Relaxed surfaces of Hf6Ni16Ge7 (Fm-3m)

Miller indices refer to the conventional cell with roughly a = 11.5 Å. A slab's termination, or an adsorbate's site, needn't be the most stable one. Unless it was free, the lattice is the bulk crystal's, which may come from another functional.

A (110) slab (21 Ge, 18 Hf and 48 Ni atoms), relaxed in r2SCAN with the first 29 atoms held:
87
Lattice="8.1347 0 0 0 11.5041 0 0 0 25.8742" pbc="T T F"
Ge 0 0 11.567
Ge 4.067 0 11.567
Ni 2.14 1.363 11.567
Ni 5.995 1.363 11.567
Hf 4.067 3.392 11.567
Ni 1.328 3.815 11.567
Ni 6.807 3.815 11.567
Ge 0 5.752 11.567
Ni 1.328 7.689 11.567
Ni 6.807 7.689 11.567
Hf 4.067 8.112 11.567
Ni 2.14 10.141 11.567
Ni 5.995 10.141 11.567
Ni 0 1.937 12.895
Ni 0 9.567 12.895
Hf 2.399 5.752 13.236
Hf 5.736 5.752 13.236
Ni 4.067 1.363 13.495
Ni 4.067 10.141 13.495
Ge 2.034 2.876 13.601
Ge 6.101 2.876 13.601
Ge 2.034 8.628 13.601
Ge 6.101 8.628 13.601
Ni 0 4.389 13.707
Ni 0 7.115 13.707
Hf 1.669 0 13.966
Hf 6.466 0 13.966
Ni 4.067 3.815 14.307
Ni 4.067 7.689 14.307
Ge 0 5.752 7.32
Ge 4.067 0 7.429
Ge 4.067 5.752 7.427
Ni 2.672 1.958 7.538
Ni 5.462 1.958 7.538
Ni 2.672 9.546 7.538
Ni 5.462 9.546 7.538
Hf 0 2.61 7.588
Ni 1.961 4.461 7.646
Ni 6.174 4.461 7.646
Ni 1.961 7.043 7.646
Ni 6.174 7.043 7.646
Hf 0 8.895 7.588
Ni 4.067 3.808 8.776
Ni 4.067 7.696 8.776
Hf 1.704 0 9.116
Hf 6.43 0 9.116
Ni 0 4.436 9.436
Ni 0 7.068 9.436
Ni 4.067 1.34 9.633
Ge 2.067 2.884 9.569
Ge 6.067 2.884 9.569
Ge 2.067 8.62 9.569
Ge 6.067 8.62 9.569
Ni 4.067 10.165 9.633
Hf 2.412 5.752 9.929
Hf 5.722 5.752 9.929
Ni 0 1.938 10.166
Ni 0 9.567 10.166
Ge 4.067 0 15.598
Ni 2.72 1.954 15.648
Ni 5.414 1.954 15.648
Ni 1.939 4.372 15.634
Ni 6.195 4.372 15.634
Ge 4.067 5.752 15.621
Ni 1.939 7.132 15.634
Ni 6.195 7.132 15.634
Ni 2.72 9.55 15.648
Ni 5.414 9.55 15.648
Hf 0 2.346 15.65
Ge 0 5.752 15.675
Hf 0 9.158 15.65
Ni 4.067 3.837 17.055
Ni 4.067 7.667 17.055
Hf 1.7 0 17.268
Hf 6.435 0 17.268
Ni 0 4.296 17.572
Ni 0 7.208 17.572
Ni 4.067 1.305 17.656
Ni 4.067 10.199 17.656
Ge 2.064 2.867 17.815
Ge 6.071 2.867 17.815
Hf 2.218 5.752 17.78
Hf 5.916 5.752 17.78
Ge 2.064 8.637 17.815
Ge 6.071 8.637 17.815
Ni 0 1.811 18.19
Ni 0 9.693 18.19

A (111) slab (14 Ge, 12 Hf and 32 Ni atoms), relaxed in r2SCAN with the first 22 atoms held:
58
Lattice="8.1347 0 0 -4.0673 7.0448 0 0 0 27.1124" pbc="T T F"
Ge 4.067 0 11.608
Ge -2.034 3.522 11.608
Ge 2.034 3.522 11.608
Ni 4.067 2.348 12.568
Ni 0 3.163 12.726
Ni -1.328 5.463 12.726
Ni 1.328 5.463 12.726
Hf 1.669 0.963 12.971
Hf 6.466 0.963 12.971
Hf 4.067 5.118 12.971
Ni 4.067 0.122 14.142
Ni 2.14 3.461 14.142
Ni 5.995 3.461 14.142
Ge 0 2.348 14.929
Ge 4.067 2.348 14.929
Ni 0 4.697 14.895
Ge -2.034 5.871 14.929
Ge 2.034 5.871 14.929
Ni 0 0 14.963
Ni 2.14 1.235 15.716
Ni 5.995 1.235 15.716
Ni 4.067 4.574 15.716
Ni 0 2.398 7.84
Ni -1.99 5.846 7.84
Ni 1.99 5.846 7.84
Ge 2.058 1.188 8.183
Ge 6.077 1.188 8.183
Ge 0 4.697 8.211
Ge 4.067 4.669 8.183
Ni 0 0 8.306
Ni 4.067 2.348 8.433
Ni -1.949 3.571 9.065
Ni 1.949 3.571 9.065
Ni 0 6.947 9.065
Hf 0 1.92 10.279
Hf -2.405 6.085 10.279
Hf 2.405 6.085 10.279
Ni 2.721 1.571 10.476
Ni 5.413 1.571 10.476
Ni 4.067 3.903 10.476
Ni 0 4.697 10.622
Hf -1.687 3.722 16.887
Hf 1.687 3.722 16.887
Hf 0 6.645 16.887
Ni 0 1.557 17.124
Ni -2.719 6.266 17.124
Ni 2.719 6.266 17.124
Ni 4.067 2.348 17.318
Ge 2.01 1.161 18.337
Ge 6.125 1.161 18.337
Ge 4.067 4.724 18.337
Ni 0 0 19.127
Ni 4.067 0.691 19.321
Ni 2.632 3.177 19.321
Ni 5.503 3.177 19.321
Hf 0 2.775 19.482
Hf -1.664 5.657 19.482
Hf 1.664 5.657 19.482

A (100) slab (14 Ge, 12 Hf and 32 Ni atoms), relaxed in r2SCAN with the first 24 atoms held:
58
Lattice="8.1347 0 0 0 8.1347 0 0 0 25.1411" pbc="T T F"
Ni 4.067 2.14 10.526
Ni 2.14 4.067 10.526
Ni 5.995 4.067 10.526
Ni 4.067 5.995 10.526
Ge 4.067 0 11.889
Hf 1.669 1.669 11.889
Hf 6.466 1.669 11.889
Ge 0 4.067 11.889
Ge 4.067 4.067 11.889
Hf 1.669 6.466 11.889
Hf 6.466 6.466 11.889
Ni 4.067 2.14 13.252
Ni 2.14 4.067 13.252
Ni 5.995 4.067 13.252
Ni 4.067 5.995 13.252
Ni 2.74 0 13.826
Ni 5.395 0 13.826
Ni 0 2.74 13.826
Ni 0 5.395 13.826
Hf 0 0 14.249
Ge 2.034 2.034 14.765
Ge 6.101 2.034 14.765
Ge 2.034 6.101 14.765
Ge 6.101 6.101 14.765
Ni 1.797 0 7.687
Ni 6.338 0 7.687
Ni 0 1.797 7.687
Ni 0 6.338 7.687
Ni 4.067 1.211 8.149
Ni 1.211 4.067 8.149
Ni 6.923 4.067 8.149
Ni 4.067 6.923 8.149
Hf 4.067 4.067 8.678
Ge 2.058 2.058 8.876
Ge 6.077 2.058 8.876
Ge 2.058 6.077 8.876
Ge 6.077 6.077 8.876
Hf 0 0 9.581
Ni 2.722 0 9.971
Ni 5.413 0 9.971
Ni 0 2.722 9.971
Ni 0 5.413 9.971
Hf 4.067 4.067 15.331
Ni 4.067 1.299 15.754
Ni 1.299 4.067 15.754
Ni 6.836 4.067 15.754
Ni 4.067 6.836 15.754
Ni 1.895 0 16.323
Ni 6.239 0 16.323
Ni 0 1.895 16.323
Ni 0 6.239 16.323
Hf 2.314 2.314 17.513
Hf 5.821 2.314 17.513
Hf 2.314 5.821 17.513
Hf 5.821 5.821 17.513
Ge 0 0 17.839
Ge 4.067 0 17.832
Ge 0 4.067 17.832

A (311) slab (21 Ge, 18 Hf and 48 Ni atoms), relaxed in r2SCAN with the first 29 atoms held:
87
Lattice="8.1347 0 0 -4.0673 13.4898 0 0 0 24.7941" pbc="T T F"
Hf 0 1.006 10.979
Ni 0 12.136 10.969
Ni 2.74 0.826 11.362
Ni 5.395 0.826 11.362
Ge 2.034 3.066 11.38
Ge 6.101 3.066 11.38
Ni -1.328 5.306 11.398
Ni 1.328 5.306 11.398
Ge 0 9.811 11.38
Ge 4.067 9.811 11.38
Hf 4.067 5.125 11.78
Ni 0 7.486 11.791
Hf -2.399 11.98 12.402
Hf 2.399 11.98 12.402
Ni 0 3.304 12.53
Ni 4.067 7.784 12.566
Ni -1.928 9.23 12.613
Ni 1.928 9.23 12.613
Ni 4.067 2.517 12.793
Ge 4.067 0 13.114
Ge -2.034 6.745 13.114
Ge 2.034 6.745 13.114
Ni 0 10.973 13.435
Ni 2.14 4.26 13.615
Ni 5.995 4.26 13.615
Ni 0 5.706 13.662
Ni 4.067 10.186 13.698
Hf 1.669 1.51 13.826
Hf 6.466 1.51 13.826
Ni 0 4.865 7.745
Hf 4.067 7.189 7.725
Ge -1.966 9.205 7.845
Ge 1.966 9.205 7.845
Ge 0 2.519 7.9
Ni -1.464 6.891 7.932
Ni 1.464 6.891 7.932
Ge 4.067 2.533 7.99
Ni -2.805 11.373 8.039
Ni 2.805 11.373 8.039
Ni 0 0.195 8.468
Hf 0 11.195 8.525
Hf 2.348 4.597 8.93
Hf 5.787 4.597 8.93
Ni 4.067 9.41 8.996
Ni 4.067 0.45 9.121
Ni 1.958 1.913 9.122
Ni 6.176 1.913 9.122
Ni 0 8.661 9.257
Ge -2.043 12.945 9.543
Ge 2.043 12.945 9.543
Ge 0 6.195 9.686
Ni 0 3.579 10.015
Ni -1.936 10.378 10.168
Ni 1.936 10.378 10.168
Ni 4.067 11.839 10.178
Ni 4.067 2.833 10.287
Hf 2.385 7.645 10.355
Hf 5.749 7.645 10.355
Ni 4.067 5.997 14.38
Hf 0 8.337 14.493
Ge 0 3.655 14.829
Ge -2.001 10.428 14.76
Ge 2.001 10.428 14.76
Ge 4.067 3.631 14.875
Ni 2.784 8.162 14.895
Ni 5.35 8.162 14.895
Ni -1.337 12.687 14.853
Ni 1.337 12.687 14.853
Ni 4.067 1.333 15.293
Hf 4.067 12.499 15.279
Hf -1.709 5.786 15.84
Hf 1.709 5.786 15.84
Ni 2.061 3.027 16.017
Ni 6.073 3.027 16.017
Ni 0 1.602 16.093
Ni 0 10.557 16.203
Ni 4.067 9.945 16.284
Ge 2.093 0.638 16.66
Ge 6.041 0.638 16.66
Ni 4.067 4.907 16.754
Ge 4.067 7.261 16.831
Ni -2.207 11.575 16.885
Ni 2.207 11.575 16.885
Ni 0 12.873 16.935
Ni 0 4.159 17.038
Hf -1.803 8.997 17.092
Hf 1.803 8.997 17.092
